Relaxed surfaces of ThIn2F6 (P-62m)

Miller indices refer to the conventional cell with roughly a = 6.7 Å, c = 3.8 Å. A slab's termination, or an adsorbate's site, needn't be the most stable one. Unless it was free, the lattice is the bulk crystal's, which may come from another functional.

A (10-10) slab (18 F, 6 In and 3 Th atoms), relaxed in r2SCAN:
27
Lattice="3.8397 0 0 0 6.8379 0 0 0 31.4115" pbc="T T F"
In 1.92 0.147 7.224
F 0 1.786 7.414
F 1.92 3.794 7.825
F 0 5.558 8.983
Th 0 3.313 9.123
F 1.92 1.544 9.228
F 1.92 3.922 10.411
F 0 1.97 11.057
In 1.92 0.389 11.3
In 1.92 4.148 13.667
F 0 5.813 13.879
F 1.92 0.961 14.397
Th 0 0.395 15.706
F 0 2.635 15.706
F 1.92 5.495 15.706
F 1.92 0.961 17.015
F 0 5.813 17.532
In 1.92 4.148 17.745
In 1.92 0.389 20.112
F 0 1.97 20.355
F 1.92 3.922 21
F 1.92 1.544 22.183
Th 0 3.313 22.288
F 0 5.558 22.429
F 1.92 3.794 23.587
F 0 1.786 23.997
In 1.92 0.147 24.188
